Relaxed structures: InP/AlSb on InAs0.6875P0.3125(001)

Each layer is strained to the substrate's lattice, and an alloy is one quasirandom cell.

A superlattice of the two layers (Al6In6P6Sb6), relaxed in r2SCAN:
24
Lattice="4.2589 0 0 0 4.2589 0 0 0 36.0759" pbc="T T T"
In 0 0 0.695
P 2.129 0 2.134
In 2.129 2.129 3.573
P 0 2.129 5.007
In 0 0 6.442
P 2.129 0 7.876
In 2.129 2.129 9.31
P 0 2.129 10.745
In 0 0 12.179
P 2.129 0 13.615
In 2.129 2.129 15.049
P 0 2.129 16.509
Al 0 0 17.717
Sb 2.129 0 19.283
Al 2.129 2.129 20.85
Sb 0 2.129 22.425
Al 0 0 23.998
Sb 2.129 0 25.571
Al 2.129 2.129 27.145
Sb 0 2.129 28.718
Al 0 0 30.292
Sb 2.129 0 31.866
Al 2.129 2.129 33.443
Sb 0 2.129 34.993
